Relaxed structures from a DFT study of N on O's site next to a vacancy of O in HfSiO4 (I41/amd)

They can include metastable forms, forms that only their symmetry keeps from distorting, and reference structures, such as a clean host or a free molecule. Many lattices were held, and may come from another functional. Learned potentials proposed many of the starting structures, and made any amorphous part.

A supercell with the defect (30 Hf, 1 N, 118 O and 30 Si atoms, net moment 1 μB), relaxed in HSE06:
179
Lattice="9.8718 3.2906 8.9562 3.2906 -9.8718 -8.9562 -3.2906 9.8718 -8.9562" pbc="T T T"
O -0.001 0.403 -16.888
Si 0 1.583 -15.728
O 1.222 -1.666 -15.23
O 1.209 1.585 -14.639
Hf 3.288 1.642 -14.191
O 3.298 -0.433 -13.769
O 0 3.705 -13.117
Si 3.297 -1.645 -12.686
Hf -0.002 1.632 -12.707
O 2.079 -4.93 -12.261
O 2.072 1.646 -12.293
O 4.501 1.648 -12.28
O 2.081 -1.647 -11.607
O 4.509 -1.64 -11.602
Si 3.297 -4.909 -11.196
Si 3.283 1.649 -11.204
Hf -0.011 4.934 -11.189
O 0.001 0.43 -10.789
O 6.593 0.436 -10.779
O 0.002 2.856 -10.794
O 6.584 2.859 -10.784
O 3.295 -6.131 -10.112
O 3.296 -3.713 -10.104
O 3.281 0.436 -10.122
O 3.284 2.862 -10.121
Hf 3.289 -8.131 -9.716
Hf 3.296 -1.633 -9.704
Si 0.002 1.646 -9.71
Si 6.592 1.648 -9.696
Hf 3.283 4.937 -9.702
O 1.217 -1.646 -9.293
O 5.367 -1.64 -9.285
O -1.211 4.927 -9.284
O 1.214 4.936 -9.284
O 5.368 4.935 -9.297
O 5.362 -4.937 -8.624
O 1.215 1.649 -8.626
O 5.365 1.635 -8.627
O 7.786 1.709 -8.593
O -1.209 8.29 -8.593
Hf 3.293 -4.917 -8.19
Si 6.582 -1.644 -8.205
Hf 3.291 1.649 -8.215
Si -0.002 4.935 -8.204
Si 6.58 4.935 -8.213
O 3.29 -7.03 -7.814
O 3.295 -2.854 -7.796
O 3.293 -0.427 -7.802
O 3.293 3.723 -7.8
O 3.292 6.15 -7.796
O 6.575 -2.859 -7.124
O 6.593 -0.43 -7.124
O 0.004 3.723 -7.118
O 6.561 3.727 -7.128
O -0.012 6.15 -7.123
O 6.587 6.152 -7.135
Hf 6.585 -4.935 -6.718
Si 3.294 -1.638 -6.718
Hf -0.002 1.647 -6.723
Hf 6.578 1.651 -6.714
Si 3.291 4.936 -6.716
Hf 0.002 8.232 -6.714
O 2.079 -4.933 -6.308
O 4.501 -4.936 -6.31
O 2.075 1.648 -6.308
O 4.501 1.648 -6.306
O 8.65 1.625 -6.275
O 2.079 8.226 -6.307
O 4.504 8.229 -6.304
O 8.661 4.877 -5.683
O 8.656 -1.689 -5.605
O 2.078 -1.645 -5.645
O 4.505 -1.641 -5.635
O 2.079 4.934 -5.634
O 4.506 4.937 -5.636
Si 3.291 -4.941 -5.223
Hf 6.579 -1.647 -5.216
Si 3.287 1.647 -5.226
Si 9.872 1.625 -5.206
Hf 0.003 4.934 -5.217
Hf 6.583 4.935 -5.232
Si 3.291 8.228 -5.223
O 6.569 -6.153 -4.816
O 6.572 -3.726 -4.811
O -0.001 0.437 -4.831
O 6.575 0.427 -4.806
O 0.003 2.859 -4.789
O 6.577 2.858 -4.813
O 0.011 7.008 -4.804
O 6.587 7.017 -4.818
O 3.292 -3.728 -4.142
O 9.881 -3.739 -4.13
O 3.291 0.434 -4.144
O 9.872 0.413 -4.127
O 9.872 2.844 -4.133
O 3.281 2.858 -4.14
O 3.291 7.014 -4.143
O 3.288 9.443 -4.144
Si 6.57 -4.941 -3.733
Hf 9.869 -1.659 -3.712
Hf 3.286 -1.647 -3.733
Si -0.001 1.627 -3.733
Si 6.583 1.645 -3.732
Hf 3.299 4.941 -3.731
Si 6.582 8.231 -3.731
O 1.212 -1.601 -3.355
O 5.363 -1.648 -3.316
O 7.792 -1.65 -3.307
O 1.219 4.942 -3.314
O 5.372 4.939 -3.325
O 7.799 4.941 -3.339
O 7.787 -4.94 -2.654
O 5.369 1.647 -2.651
O 7.796 1.642 -2.651
O 5.364 8.231 -2.659
O 7.801 8.231 -2.659
O 5.359 -4.938 -2.649
O 1.2 1.61 -2.629
Hf 9.856 -4.946 -2.242
Si 6.575 -1.646 -2.233
Hf 3.302 1.642 -2.243
Hf 9.874 1.641 -2.234
Si 6.589 4.953 -2.244
Hf 3.301 8.231 -2.232
O 3.275 -2.857 -1.822
O 9.879 -2.868 -1.819
O 3.283 -0.431 -1.828
O 9.872 -0.438 -1.816
O 3.284 3.72 -1.827
O 3.29 6.149 -1.828
O 6.579 -2.861 -1.154
O 6.575 -0.431 -1.155
O 6.588 3.725 -1.173
O 6.588 6.159 -1.163
N 6.579 10.393 -1.065
Si 9.873 -1.651 -0.738
Si 3.276 -1.642 -0.74
Hf 6.582 1.651 -0.749
Si 3.289 4.936 -0.747
Hf 6.581 8.311 -0.741
O 11.09 -4.943 -0.339
O 2.069 1.639 -0.341
O 4.498 1.648 -0.343
O 8.659 1.644 -0.337
O 4.502 8.221 -0.329
O 4.502 -1.657 0.331
O 8.658 -1.651 0.339
O 11.092 -1.651 0.337
O 4.5 4.933 0.335
O 8.663 4.934 0.332
Hf 6.576 -1.644 0.747
Si 3.288 1.645 0.742
Si 9.874 1.644 0.742
Hf 6.583 4.945 0.726
Hf 6.58 11.403 0.788
O 6.574 2.861 1.147
O 6.573 0.433 1.153
O 6.581 6.987 1.173
O 6.582 9.402 1.24
O 3.308 0.436 1.826
O 9.874 0.429 1.82
O 3.28 2.861 1.82
O 9.874 2.859 1.819
Hf 9.869 -1.644 2.243
Si 6.574 1.649 2.231
Si 6.582 8.164 2.278
O 5.364 4.932 2.655
O 7.797 4.932 2.652
O 7.79 1.645 3.305
O 5.363 1.651 3.315
O 7.798 8.184 3.352
Hf 9.869 1.652 3.717
Si 6.582 4.929 3.729
O 9.872 -0.425 4.143
O 6.578 3.717 4.812
Hf 6.579 1.643 5.22
O 8.655 1.689 5.599
O 8.67 4.9 6.328
Si 9.868 1.635 6.695
